Relaxed point defects in AsP3B4 (I-42m)

Each is one defect in a periodic cell, named by the atoms that it adds and removes. Nearby atoms may have rearranged, and its site needn't be the most stable one. Unless it was free, the lattice is the bulk crystal's, which may come from another functional.

One P vacancy (As10B40P29, charge -3), loosely relaxed in r2SCAN+rVV10:
79
Lattice="4.5908 0 9.1767 -9.1816 4.5908 0 -4.5908 -9.1816 0" pbc="T T T"
P -6.891 -6.891 0.003
As -4.595 -4.607 0.007
P -2.3 -2.358 0.003
P -6.881 -2.297 0.009
As -4.58 -0.002 0.056
P -6.915 2.332 0.052
B -12.535 -3.362 1.067
B -1.219 -1.242 1.101
B -10.374 -5.764 1.2
B -5.775 -5.827 1.202
B -7.983 -3.411 1.184
B -3.406 -3.428 1.199
B -10.372 -1.188 1.166
B -5.785 -1.191 1.213
B -8.01 1.21 1.201
B -3.364 1.189 1.23
P -11.496 -4.537 2.239
P -4.529 -6.971 2.274
P -6.876 -4.615 2.31
P -2.295 -4.607 2.311
P -9.19 -2.305 2.291
P -4.572 -2.298 2.319
P -0.041 -2.265 2.252
P -2.204 -0.051 2.292
P -6.895 0.017 2.311
P -4.58 2.305 2.316
B 0.718 -0.697 3.169
B -0.554 0.57 3.178
B -8.072 -5.704 3.45
B -3.48 -5.733 3.411
B -10.31 -3.481 3.396
B -5.687 -3.501 3.42
B -1.116 -3.462 3.389
B -8.092 -1.095 3.412
B -3.463 -1.09 3.416
B -5.73 1.152 3.425
As -7.017 2.431 4.544
As -2.39 -6.994 4.626
P -9.203 -4.595 4.584
P -4.567 -4.604 4.59
P -0.024 -4.574 4.578
As -6.887 -2.299 4.584
As -2.182 -2.193 4.617
P -4.583 0.032 4.585
As -2.212 2.218 4.567
B -1.136 -5.701 5.743
B -3.453 -3.46 5.741
B -5.687 -1.092 5.748
B -5.694 -5.709 5.774
B -8.097 -3.49 5.758
B 1.082 -3.448 5.753
B -3.479 1.12 5.784
B -5.736 3.499 5.773
B -0.678 -0.647 6.001
B 0.587 0.612 5.999
P -6.892 0.021 6.839
P -4.648 -6.943 6.916
P -0.023 -6.881 6.859
P -6.881 -4.598 6.861
P -2.295 -4.589 6.866
P -4.562 -2.291 6.854
P 0.023 -2.246 6.917
P 2.217 -0.048 6.902
P -2.256 0.057 6.928
P -4.6 2.301 6.862
B -1.236 -7.988 7.965
B -3.405 -5.807 7.976
B -5.763 -3.389 7.962
B -1.196 -3.392 7.997
B -7.994 -1.176 7.961
B -3.377 -1.188 7.987
B -5.787 1.179 7.981
B -3.411 3.407 7.982
B 1.209 -1.241 8.082
B -1.235 1.236 8.107
As -9.2 -4.589 9.127
P -6.855 -2.27 9.108
As -4.59 -4.596 9.162
As -4.58 0.006 9.169

One P vacancy (As10B40P29, charge -1), loosely relaxed in r2SCAN+rVV10:
79
Lattice="4.5908 0 9.1767 -9.1816 4.5908 0 -4.5908 -9.1816 0" pbc="T T T"
P -6.886 -2.302 0.022
As -9.173 0.007 0
As -4.591 -0.009 0.036
P -6.909 2.32 0.037
B -12.55 -3.364 1.082
B -1.215 -1.225 1.109
B -10.386 -5.767 1.192
B -5.778 -5.799 1.171
B -7.997 -3.412 1.195
B -3.398 -3.427 1.192
B -10.37 -1.187 1.171
B -5.783 -1.192 1.213
B -8.007 1.215 1.195
B -3.393 1.193 1.188
P -4.551 -6.922 2.238
P -2.25 -0.025 2.25
P -11.516 -4.55 2.251
P -6.87 -4.614 2.301
P -2.292 -4.602 2.316
P -9.2 -2.303 2.307
P -4.567 -2.298 2.316
P -0.037 -2.246 2.264
P -6.903 0.017 2.31
P -4.59 2.3 2.3
B 0.776 -0.76 3.264
B -0.773 0.792 3.262
B -8.018 -5.76 3.426
B -3.484 -5.74 3.411
B -10.315 -3.512 3.417
B -5.683 -3.496 3.421
B -1.11 -3.441 3.412
B -8.096 -1.1 3.42
B -3.458 -1.069 3.413
B -5.754 1.169 3.424
As -2.124 2.147 4.549
As -7.048 2.439 4.548
As -2.441 -7.05 4.631
P -9.175 -4.632 4.586
P -4.544 -4.586 4.586
P -0.045 -4.598 4.584
As -6.886 -2.299 4.585
As -2.148 -2.128 4.623
P -4.595 0.04 4.582
B -5.689 -1.094 5.749
B -5.659 -5.728 5.762
B -1.173 -5.748 5.753
B -8.083 -3.502 5.755
B 1.067 -3.458 5.759
B -3.415 -3.424 5.751
B -3.44 1.102 5.764
B -5.74 3.48 5.764
B -0.764 -0.765 5.914
B 0.733 0.723 5.92
P -6.89 0.018 6.844
P -4.623 -6.939 6.93
P -0.019 -6.897 6.862
P -6.875 -4.61 6.856
P -2.296 -4.59 6.88
P -4.56 -2.28 6.864
P 0.015 -2.262 6.926
P -2.251 0.035 6.932
P 2.243 -0.047 6.919
P -4.586 2.292 6.853
B -1.223 -7.989 7.982
B -3.406 -5.792 7.996
B -5.76 -3.395 7.963
B -1.194 -3.396 8.011
B -7.997 -1.176 7.961
B -3.379 -1.187 8.009
B -5.777 1.175 7.978
B -3.405 3.403 7.984
B 1.204 -1.238 8.072
B -1.227 1.222 8.088
As -9.193 -4.588 9.138
P -6.864 -2.272 9.113
P -2.301 -6.884 9.172
As -4.598 -4.592 9.172
As 0.002 -4.598 9.174
P 2.3 -2.346 9.174

One P vacancy (As10B40P29, charge -2, atomic moments summing to 0.4 μB), relaxed in r2SCAN+rVV10:
79
Lattice="4.5908 0 9.1767 -9.1816 4.5908 0 -4.5908 -9.1816 0" pbc="T T T"
P -6.892 -6.888 -0.001
As -4.591 -4.605 0.005
P -2.296 -2.353 0
P -6.883 -2.303 0.019
As -4.584 -0.006 0.048
P -6.913 2.326 0.045
B -12.539 -3.359 1.068
B -1.218 -1.234 1.1
B -10.383 -5.765 1.198
B -5.777 -5.815 1.188
B -7.991 -3.414 1.19
B -3.401 -3.428 1.196
B -10.368 -1.184 1.17
B -5.782 -1.193 1.215
B -8.007 1.216 1.202
B -3.377 1.192 1.21
P -11.508 -4.538 2.243
P -4.534 -6.946 2.253
P -6.873 -4.616 2.306
P -2.29 -4.601 2.315
P -9.193 -2.304 2.299
P -4.567 -2.299 2.319
P -0.039 -2.25 2.256
P -6.896 0.018 2.311
P -2.223 -0.039 2.269
P -4.586 2.303 2.308
B 0.722 -0.697 3.21
B -0.63 0.656 3.212
B -8.046 -5.733 3.439
B -3.478 -5.733 3.41
B -10.311 -3.494 3.404
B -5.684 -3.5 3.42
B -1.108 -3.446 3.402
B -8.091 -1.096 3.415
B -3.458 -1.075 3.415
B -5.742 1.163 3.424
As -7.036 2.439 4.545
As -2.414 -7.019 4.627
P -9.189 -4.613 4.585
P -4.551 -4.592 4.589
P -0.032 -4.585 4.581
As -6.884 -2.3 4.584
As -2.154 -2.147 4.622
P -4.588 0.039 4.584
As -2.165 2.181 4.561
B -1.151 -5.721 5.747
B -3.426 -3.437 5.749
B -5.686 -1.093 5.748
B -5.675 -5.715 5.771
B -8.09 -3.495 5.756
B 1.075 -3.453 5.756
B -3.461 1.113 5.779
B -5.74 3.491 5.768
B -0.734 -0.717 5.954
B 0.622 0.63 5.958
P -6.889 0.02 6.84
P -4.641 -6.95 6.918
P -0.022 -6.889 6.86
P -6.878 -4.602 6.859
P -2.295 -4.593 6.874
P -4.559 -2.285 6.859
P 0.017 -2.262 6.927
P 2.22 -0.052 6.906
P -2.261 0.044 6.937
P -4.593 2.299 6.859
B -1.236 -7.987 7.969
B -3.407 -5.807 7.982
B -5.759 -3.391 7.962
B -1.196 -3.4 8.008
B -7.994 -1.175 7.96
B -3.38 -1.189 8.003
B -5.782 1.177 7.979
B -3.408 3.407 7.983
B 1.204 -1.244 8.078
B -1.234 1.227 8.101
As -9.199 -4.585 9.128
P -6.856 -2.267 9.109
As -4.595 -4.598 9.165
As -4.58 0.01 9.175

One As vacancy (As9B40P30, charge -1, atomic moments summing to 0.9 μB), relaxed in r2SCAN+rVV10:
79
Lattice="4.5908 0 9.1767 -9.1816 4.5908 0 -4.5908 -9.1816 0" pbc="T T T"
P -6.913 2.328 0.01
B -10.372 -5.78 1.181
B -5.778 -5.8 1.172
B -12.505 -3.358 1.219
B -7.988 -3.407 1.172
B -3.399 -3.406 1.166
B -1.236 -1.264 1.222
B -10.365 -1.191 1.167
B -5.779 -1.192 1.174
B -7.99 1.198 1.179
B -3.39 1.185 1.173
P -4.58 -6.917 2.262
P -11.483 -4.586 2.275
P -6.879 -4.602 2.286
P -2.287 -4.594 2.288
P -9.178 -2.301 2.287
P -4.582 -2.297 2.287
P -6.882 0 2.288
P -2.263 -0.003 2.263
P -9.182 2.309 2.275
P -4.582 2.294 2.285
B -8.075 -5.697 3.412
B -3.49 -5.708 3.401
B -10.281 -3.494 3.414
B -5.693 -3.489 3.406
B -1.092 -3.487 3.409
B -8.076 -1.105 3.409
B -3.47 -1.096 3.401
B 1.103 -1.101 3.401
B -5.692 1.105 3.407
B -1.102 1.103 3.401
As -2.291 -6.89 4.585
P -9.175 -4.594 4.589
P -4.595 -4.597 4.588
As -6.884 -2.301 4.585
As -2.289 -2.296 4.583
P -9.176 -0.001 4.583
P -4.584 0.008 4.586
P 0.002 0 4.577
As -6.883 2.3 4.578
As -2.29 2.293 4.587
B -3.49 -8.083 5.76
B -5.705 -5.691 5.774
B -1.093 -5.698 5.761
B -8.077 -3.486 5.767
B -3.483 -3.488 5.762
B 1.109 -3.484 5.761
B -5.694 -1.106 5.759
B -1.103 -1.102 5.762
B -3.492 1.116 5.773
B -5.701 3.488 5.763
P -4.59 -6.887 6.882
P -6.915 -4.582 6.91
P -2.286 -4.597 6.878
P -9.181 -2.315 6.889
P -4.588 -2.299 6.879
P 0.008 -2.292 6.881
P -6.883 -0.004 6.878
P -2.295 0.008 6.882
P 2.313 0.006 6.886
P -4.602 2.327 6.908
B -1.232 -7.949 7.921
B -3.39 -5.791 8.003
B -5.783 -3.397 7.998
B -1.186 -3.402 7.997
B -7.989 -1.2 7.996
B -3.399 -1.19 7.997
B 1.199 -1.186 7.997
B -5.786 1.194 7.998
B -1.202 1.205 8.007
B -3.393 3.393 7.989
P -2.264 -6.919 9.169
As -4.589 -4.596 9.171
As 0.003 -4.604 9.173
P -6.89 -2.309 9.175
P -2.291 -2.298 9.171
P 2.31 -2.286 9.174
As -4.582 0.006 9.173
As 0.002 0.004 9.174

One As vacancy (As9B40P30, charge -2, atomic moments summing to 0.5 μB), loosely relaxed in r2SCAN+rVV10:
79
Lattice="4.5908 0 9.1767 -9.1816 4.5908 0 -4.5908 -9.1816 0" pbc="T T T"
P -6.865 -6.913 0.001
As -4.587 -4.605 0.006
P -11.497 -2.323 0.003
P -2.255 -2.27 0.006
As -9.174 0.013 -0.001
B -3.369 -7.949 1.215
B -10.386 -5.781 1.178
B -5.782 -5.8 1.18
B -7.989 -3.406 1.176
B -3.386 -3.398 1.156
B -10.371 -1.198 1.158
B -5.78 -1.192 1.178
B -1.222 -1.224 1.216
B -7.988 1.214 1.178
B -3.392 1.178 1.18
P -4.578 -6.917 2.267
P -11.509 -4.58 2.26
P -6.879 -4.602 2.289
P -2.282 -4.591 2.282
P -9.183 -2.301 2.287
P -4.573 -2.295 2.283
P -0.015 -2.261 2.258
P -6.887 0.007 2.285
P -2.258 -0.015 2.265
P -4.589 2.295 2.284
B -8.075 -5.701 3.413
B -3.492 -5.694 3.396
B -10.288 -3.504 3.403
B -5.69 -3.486 3.405
B -1.078 -3.486 3.399
B -8.076 -1.105 3.409
B -3.482 -1.087 3.405
B 1.101 -1.105 3.397
B -5.695 1.104 3.412
B -1.105 1.105 3.404
As -2.295 -6.889 4.576
P -9.177 -4.595 4.586
P -4.58 -4.591 4.582
As -6.885 -2.303 4.59
As -2.286 -2.293 4.572
P -9.18 -0.006 4.586
P -4.589 -0.002 4.59
P 0.004 -0.002 4.577
As -6.886 2.303 4.583
As -2.288 2.29 4.592
B -3.484 -8.085 5.764
B -5.693 -5.681 5.765
B -1.094 -5.707 5.765
B -8.074 -3.498 5.772
B -3.481 -3.479 5.763
B 1.108 -3.49 5.764
B -5.702 -1.105 5.77
B -1.103 -1.102 5.763
B -3.501 1.109 5.77
B -5.689 3.481 5.768
P -4.591 -6.888 6.881
P -6.906 -4.6 6.908
P -2.288 -4.595 6.878
P -9.178 -2.319 6.895
P -4.589 -2.296 6.885
P 0.01 -2.294 6.882
P -6.885 -0.004 6.89
P -2.293 0.009 6.881
P 2.32 -0.006 6.894
P -4.578 2.323 6.91
B -1.244 -7.933 7.929
B -3.392 -5.789 8.006
B -5.79 -3.401 7.999
B -1.185 -3.403 8.002
B -7.991 -1.203 8.003
B -3.4 -1.186 8.002
B 1.208 -1.197 8.004
B -5.781 1.203 7.995
B -1.196 1.199 8.017
B -3.367 3.368 7.951
As -4.593 -4.597 9.176
P -2.292 -2.297 9.173
As 0.011 -0.006 9.173
P -2.323 2.328 9.164

One B vacancy (As10B39P30, charge -3), relaxed in r2SCAN+rVV10:
79
Lattice="4.5908 0 9.1767 -9.1816 4.5908 0 -4.5908 -9.1816 0" pbc="T T T"
As -4.595 -4.62 0.002
P -11.513 -2.352 0.016
P -6.89 -2.297 -0.001
P -2.297 -2.298 0.006
As -9.188 0.001 0.013
As -13.687 -4.514 0.084
B -1.185 -1.193 1.147
B -10.363 -5.787 1.199
B -5.8 -5.782 1.206
B -8.011 -3.391 1.182
B -3.412 -3.414 1.169
B -10.399 -1.208 1.154
B -5.784 -1.192 1.177
B -7.983 1.203 1.169
B -3.387 1.178 1.181
P -11.487 -4.565 2.248
P -4.584 -6.894 2.269
P -6.9 -4.584 2.286
P -2.303 -4.607 2.288
P -9.204 -2.293 2.291
P -4.589 -2.301 2.288
P -6.885 0.004 2.29
P -2.273 -0.01 2.284
P -9.174 2.309 2.279
P -4.578 2.286 2.282
B -8.081 -5.696 3.416
B -3.519 -5.692 3.411
B -10.289 -3.514 3.41
B -5.703 -3.487 3.412
B -1.097 -3.489 3.391
B -8.082 -1.106 3.406
B -3.484 -1.103 3.402
B 1.131 -1.09 3.394
B -5.695 1.107 3.412
B -1.112 1.128 3.406
As -2.299 -6.889 4.57
P -9.18 -4.587 4.592
P -4.585 -4.587 4.59
As -6.89 -2.299 4.59
As -2.286 -2.301 4.575
P -9.18 -0.001 4.583
P -4.59 -0.003 4.585
P 0.001 0.008 4.564
As -6.897 2.304 4.581
As -2.303 2.284 4.592
B -3.49 -8.082 5.756
B -5.704 -5.694 5.764
B -1.102 -5.708 5.762
B -8.072 -3.499 5.778
B -3.481 -3.476 5.765
B 1.114 -3.489 5.764
B -5.697 -1.106 5.767
B -1.102 -1.1 5.755
B -3.509 1.104 5.776
B -5.699 3.484 5.768
P -4.587 -6.887 6.876
P -6.88 -4.594 6.896
P -2.289 -4.594 6.878
P -9.177 -2.305 6.894
P -4.579 -2.3 6.879
P 0.003 -2.299 6.878
P -6.894 -0.003 6.884
P -2.297 0.002 6.878
P 2.302 0.009 6.885
P -4.591 2.298 6.894
B -1.183 -8.018 8.012
B -3.397 -5.784 8.006
B -5.779 -3.377 7.996
B -1.188 -3.404 8.006
B -7.962 -1.205 8.003
B -3.405 -1.185 8.004
B 1.192 -1.194 7.998
B -5.791 1.192 8.004
B -1.194 1.196 8.002
B -3.424 3.409 8.007
P -2.283 -6.894 9.175
As -4.599 -4.59 9.174
As 0.004 -0.001 9.174
P -2.289 2.313 9.173

One B vacancy (As10B39P30, charge -2, atomic moments summing to 0.6 μB), relaxed in r2SCAN+rVV10:
79
Lattice="4.5908 0 9.1767 -9.1816 4.5908 0 -4.5908 -9.1816 0" pbc="T T T"
P -2.289 -2.289 0.005
As -9.189 -0.012 0.006
P -6.873 2.312 0.007
As -4.547 -9.059 0.096
B -10.353 -5.79 1.203
B -5.811 -5.779 1.187
B -8.009 -3.394 1.178
B -3.405 -3.403 1.173
B -10.401 -1.221 1.153
B -5.782 -1.193 1.176
B -1.175 -1.178 1.172
B -7.982 1.194 1.168
B -3.391 1.179 1.18
P -4.656 -6.935 2.254
P -11.477 -4.584 2.268
P -6.902 -4.584 2.289
P -2.305 -4.616 2.279
P -9.202 -2.298 2.291
P -4.594 -2.302 2.293
P -6.883 0.001 2.292
P -2.295 -0.016 2.296
P -9.167 2.299 2.285
P -4.574 2.286 2.288
B -8.079 -5.697 3.419
B -3.51 -5.739 3.372
B -10.283 -3.515 3.414
B -5.705 -3.492 3.41
B -1.1 -3.495 3.389
B -8.081 -1.107 3.405
B -3.493 -1.106 3.416
B 1.136 -1.105 3.409
B -5.692 1.108 3.415
B -1.13 1.103 3.421
As -2.297 -6.896 4.567
P -9.175 -4.586 4.595
P -4.589 -4.612 4.566
As -6.887 -2.296 4.591
As -2.285 -2.307 4.572
P -9.179 -0.002 4.581
P -4.591 0.006 4.597
P 0.006 -0.006 4.574
As -6.888 2.299 4.59
As -2.306 2.291 4.598
B -3.477 -3.493 5.744
B -3.488 -8.081 5.76
B -5.701 -5.697 5.759
B -1.109 -5.703 5.755
B -8.072 -3.491 5.778
B 1.117 -3.489 5.764
B -5.695 -1.103 5.767
B -1.102 -1.107 5.758
B -3.496 1.12 5.79
B -5.692 3.489 5.775
P -4.59 -6.886 6.873
P 0.003 -6.881 6.883
P -6.871 -4.58 6.891
P -2.294 -4.595 6.874
P -4.572 -2.304 6.863
P 0.005 -2.302 6.879
P -6.89 0.004 6.882
P -2.291 0.002 6.881
P 2.303 0.007 6.886
P -4.586 2.327 6.919
B -1.189 -7.989 8.009
B -3.411 -5.777 7.998
B -5.763 -3.372 7.982
B -1.19 -3.404 8.003
B -7.965 -1.191 7.992
B -3.399 -1.19 7.996
B 1.195 -1.191 7.999
B -5.781 1.198 8.008
B -1.191 1.198 8.001
B -3.393 3.451 8.044
P -2.305 -6.88 9.166
As -4.602 -4.586 9.173
As -0.001 -4.609 9.175
P -6.923 -2.354 9.156
P -2.299 -2.299 9.175
As 0.003 -0.002 9.174

One interstitial P atom (As10B40P31, charge +1), loosely relaxed in r2SCAN+rVV10:
81
Lattice="4.5908 0 9.1767 -9.1816 4.5908 0 -4.5908 -9.1816 0" pbc="T T T"
As -4.564 -4.586 0.025
As -9.205 -0.005 0.04
B -3.603 -3.124 1.108
B -10.223 -1.494 1.096
B -10.346 -5.767 1.168
B -5.757 -5.817 1.179
B -7.897 -3.468 1.151
B -12.565 -3.433 1.156
B -5.851 -1.105 1.161
B -1.183 -1.14 1.165
B -8.003 1.249 1.19
B -3.403 1.204 1.16
P -2.016 -3.573 1.966
P -4.672 -7.029 2.273
P -11.402 -4.551 2.284
P -6.84 -4.636 2.283
P -9.034 -2.408 2.282
P -4.714 -2.172 2.297
P -2.339 -0.012 2.279
P -6.907 0.065 2.283
P -4.577 2.306 2.281
P -9.055 2.471 2.309
P -2.259 -5.454 2.408
B -8.055 -5.705 3.403
B -10.209 -3.497 3.407
B -5.704 -3.478 3.386
B -8.063 -1.084 3.38
B -3.532 -1.073 3.409
B 1.206 -0.996 3.421
B -1.163 1.03 3.403
B -5.693 1.134 3.403
B -3.691 -5.906 3.458
B -0.943 -3.182 3.503
P -9.169 0.044 4.55
As -2.234 -6.925 4.62
P -9.145 -4.607 4.592
P -4.589 -4.582 4.559
As -6.882 -2.283 4.581
As -2.311 -2.211 4.623
P -4.599 0.032 4.589
P 0.008 0.01 4.583
As -6.861 2.324 4.582
As -2.291 2.275 4.575
B -5.695 -5.7 5.732
B -1.09 -5.648 5.745
B -3.462 -3.486 5.74
B -3.504 -8.077 5.771
B -8.063 -3.476 5.76
B 1.123 -3.467 5.751
B -5.692 -1.095 5.755
B -1.102 -1.064 5.791
B -3.487 1.114 5.771
B -5.677 3.491 5.77
P -6.874 -4.611 6.844
P -4.584 -6.866 6.868
P -2.277 -4.572 6.873
P -9.158 -2.264 6.872
P -4.579 -2.291 6.857
P 0.011 -2.28 6.867
P -6.874 0.011 6.871
P -2.289 0.03 6.893
P 2.318 0.031 6.857
P -4.58 2.295 6.888
B -5.756 -3.449 7.94
B 1.172 -1.12 7.949
B -1.177 -7.961 7.98
B -3.38 -5.777 7.977
B -1.166 -3.388 7.998
B -7.951 -1.174 8.01
B -3.395 -1.183 7.995
B -5.794 1.193 8
B -1.197 1.229 7.997
B -3.393 3.406 7.986
As -9.168 -4.579 9.141
P -6.86 -2.387 9.1
P 2.294 -2.202 9.092
P -2.283 -6.88 9.156
As -4.557 -4.601 9.151
P -2.28 -2.285 9.163
As -0.015 0.037 9.158
P -2.291 2.323 9.173

One interstitial P atom (As10B40P31, charge -1), loosely relaxed in r2SCAN+rVV10:
81
Lattice="4.5908 0 9.1767 -9.1816 4.5908 0 -4.5908 -9.1816 0" pbc="T T T"
P -11.508 -2.303 0.022
As -0.042 -0.079 0.08
As -9.177 0.053 0.064
B -1.568 -1.09 1.09
B -7.669 1.074 1.098
B -3.43 -8 1.216
B -5.829 -5.807 1.178
B -10.356 -5.743 1.177
B -3.464 -3.453 1.164
B -7.987 -3.389 1.171
B -10.393 -1.198 1.203
B -5.745 -1.246 1.167
B -3.487 1.23 1.172
P -0.931 -2.648 1.98
P -8.273 2.644 1.997
P -4.662 -6.935 2.297
P -2.425 -4.7 2.315
P -6.907 -4.598 2.294
P -11.381 -4.492 2.326
P -9.144 -2.26 2.287
P -4.606 -2.341 2.286
P -6.773 -0.06 2.302
P -2.447 0.047 2.301
P -4.621 2.328 2.298
B -3.595 -5.771 3.416
B -8.089 -5.695 3.42
B -5.728 -3.497 3.414
B -10.208 -3.417 3.414
B -8.062 -1.069 3.391
B -3.561 -1.12 3.425
B -5.677 1.107 3.436
B -1.164 1.055 3.39
B -1.371 -3.603 3.528
B -7.847 3.592 3.546
As -2.299 -6.891 4.565
P -9.172 -4.585 4.602
P -4.638 -4.609 4.595
P -0.025 -4.571 4.551
As -6.909 -2.29 4.597
As -2.407 -2.303 4.637
P -4.615 -0.009 4.614
P -0.01 -0.037 4.551
As -2.314 2.273 4.595
As -6.826 2.292 4.66
B -3.479 -8.09 5.727
B -1.15 -1.128 5.722
B -5.726 -5.709 5.773
B -1.116 -5.695 5.754
B -8.087 -3.491 5.785
B -3.573 -3.497 5.806
B 1.074 -3.48 5.751
B -5.732 -1.105 5.786
B -3.502 1.09 5.779
B -5.657 3.482 5.812
P -4.557 -6.895 6.83
P -0.064 -2.304 6.828
P -0.029 -6.903 6.893
P -6.908 -4.605 6.909
P -2.322 -4.594 6.868
P -4.636 -2.298 6.914
P -6.916 -0.002 6.893
P -2.299 -0.009 6.861
P 2.284 -0.014 6.872
P -4.578 2.288 6.911
B 1.101 -1.207 7.909
B -1.137 1.181 7.912
B -1.212 -8.016 8.021
B -3.411 -5.789 7.984
B -5.817 -3.399 8.028
B -1.226 -3.406 7.98
B -8.022 -1.202 8.009
B -3.423 -1.182 8.002
B -5.809 1.21 8.013
B -3.401 3.364 8.035
P 2.141 -2.295 9.082
As -0.016 -0.013 9.142
P -2.172 2.274 9.093
P -2.33 -6.903 9.172
As -4.58 -4.577 9.169
As -0.058 -4.621 9.165
P -2.302 -2.294 9.162

One interstitial P atom (As10B40P31, charge +2, atomic moments summing to 0.5 μB), loosely relaxed in r2SCAN+rVV10:
81
Lattice="4.5908 0 9.1767 -9.1816 4.5908 0 -4.5908 -9.1816 0" pbc="T T T"
P -11.459 -2.315 0.003
P -6.876 -2.302 0.014
As -9.169 -0.004 0.006
P -6.886 2.291 0.002
B -5.758 -5.914 1.184
B -10.367 -5.8 1.179
B -12.554 -3.445 1.172
B -8.047 -3.38 1.159
B -3.329 -3.382 1.203
B -10.361 -1.194 1.17
B -1.18 -1.189 1.188
B -5.8 -1.146 1.174
B -7.997 1.197 1.181
B -3.396 1.184 1.186
P -4.961 -4.31 1.919
P -4.537 -6.985 2.32
P -11.455 -4.613 2.298
P -7.103 -4.579 2.331
P -2.222 -4.606 2.322
P -9.199 -2.291 2.303
P -4.574 -2.103 2.325
P -6.901 0.015 2.301
P -2.264 0.015 2.291
P -9.169 2.303 2.299
P -4.606 2.264 2.289
B -3.475 -5.702 3.423
B -10.285 -3.497 3.417
B -1.077 -3.474 3.429
B -8.087 -1.098 3.408
B 1.114 -1.104 3.418
B -3.435 -1.038 3.449
B -5.703 1.095 3.42
B -1.094 1.084 3.431
B -8.134 -5.756 3.454
B -5.7 -3.454 3.517
As -2.281 -6.903 4.601
P -9.2 -4.605 4.602
As -6.923 -2.26 4.63
As -2.283 -2.295 4.594
P -9.171 0.001 4.597
P -4.578 0.022 4.6
P 0.015 -0.008 4.598
As -6.881 2.294 4.59
As -2.281 2.284 4.6
P -4.573 -4.607 4.661
B -3.483 -8.082 5.778
B -5.702 -5.707 5.792
B -1.095 -5.703 5.764
B -8.086 -3.524 5.765
B -3.478 -3.475 5.781
B 1.119 -3.49 5.765
B -5.657 -1.095 5.767
B -1.102 -1.1 5.763
B -3.479 1.109 5.784
B -5.704 3.475 5.782
P -4.584 -6.897 6.89
P -6.888 -4.601 6.889
P -2.296 -4.597 6.863
P -9.182 -2.334 6.854
P -4.577 -2.295 6.893
P 0.013 -2.281 6.859
P -6.839 0.006 6.852
P -2.283 -0.002 6.887
P 2.297 -0.005 6.887
P -4.581 2.296 6.889
B -1.219 -3.368 7.943
B -7.915 -1.266 7.912
B -1.177 -8.002 8
B -3.399 -5.771 7.996
B -5.779 -3.405 7.994
B -3.389 -1.191 8.008
B 1.185 -1.189 8.002
B -5.768 1.179 8.003
B -1.193 1.194 8.006
B -3.399 3.394 8.006
As 0.052 -4.604 8.893
P -2.312 -6.906 9.148
As -4.607 -4.604 9.164
P 2.318 -2.277 9.156
As 0.007 0.011 9.168
As -4.581 4.578 9.175

One interstitial As atom (As11B40P30, charge +1), loosely relaxed in r2SCAN+rVV10:
81
Lattice="4.5908 0 9.1767 -9.1816 4.5908 0 -4.5908 -9.1816 0" pbc="T T T"
As -9.17 -4.591 0.005
P -11.439 -2.308 0.008
P -6.905 -2.259 0.004
P -2.23 -2.217 0.001
As -9.176 0.027 0.007
As -4.606 -0.018 0.005
B -5.612 -6.568 1.069
B -12.405 -3.576 1.14
B -8.149 -3.238 1.145
B -10.307 -5.837 1.175
B -3.337 -3.283 1.165
B -5.802 -1.177 1.191
B -1.137 -1.158 1.189
B -10.421 -1.116 1.176
B -3.405 1.123 1.197
B -7.98 1.202 1.183
As -5.407 -4.891 1.852
P -4.373 -7.215 2.29
P -11.369 -4.68 2.302
P -2.311 -4.535 2.285
P -9.27 -2.188 2.302
P -4.595 -2.23 2.316
P -6.886 0.016 2.303
P -2.27 -0.022 2.306
P -9.159 2.304 2.299
P -4.552 2.265 2.285
P -7.307 -4.196 2.542
B -8.137 -5.686 3.45
B -3.516 -5.688 3.37
B -10.283 -3.475 3.421
B -1.109 -3.46 3.418
B -8.096 -1.054 3.432
B -3.474 -1.084 3.43
B 1.138 -1.119 3.419
B -1.084 1.047 3.432
B -5.678 1.099 3.41
B -5.753 -3.316 3.565
As -2.292 -6.87 4.59
As -6.837 -6.849 4.558
P -9.21 -4.582 4.631
P -4.6 -4.556 4.615
P -0.01 -4.56 4.598
As -2.29 -2.284 4.597
P -4.567 0.022 4.592
P 0.03 -0.019 4.604
As -6.865 2.276 4.587
As -6.915 -2.166 4.708
B -3.454 1.13 5.74
B -3.475 -8.069 5.766
B -5.679 -5.675 5.779
B -1.098 -5.686 5.77
B -8.077 -3.48 5.789
B -3.478 -3.471 5.781
B 1.11 -3.476 5.778
B -1.099 -1.092 5.765
B -5.663 -1.03 5.824
B -5.706 3.464 5.769
P 2.297 -0.034 6.846
P -4.571 -6.876 6.89
P -0.009 -6.899 6.876
P -6.872 -4.582 6.886
P -2.286 -4.586 6.883
P -4.57 -2.272 6.892
P 0.009 -2.263 6.871
P -6.852 0.041 6.905
P -2.276 0.024 6.87
P -4.561 2.298 6.866
B -1.17 -8.077 7.934
B -3.365 -5.772 8.021
B -5.756 -3.392 7.994
B -1.225 -3.346 7.964
B -7.957 -1.239 7.973
B -3.394 -1.153 7.997
B 1.197 -1.173 8.005
B -5.76 1.23 8.017
B -1.173 1.195 8.001
B -3.367 3.378 7.984
As 0.165 -4.41 8.969
P -2.332 -7.058 9.082
As -4.532 4.555 9.15
P -2.269 2.284 9.174
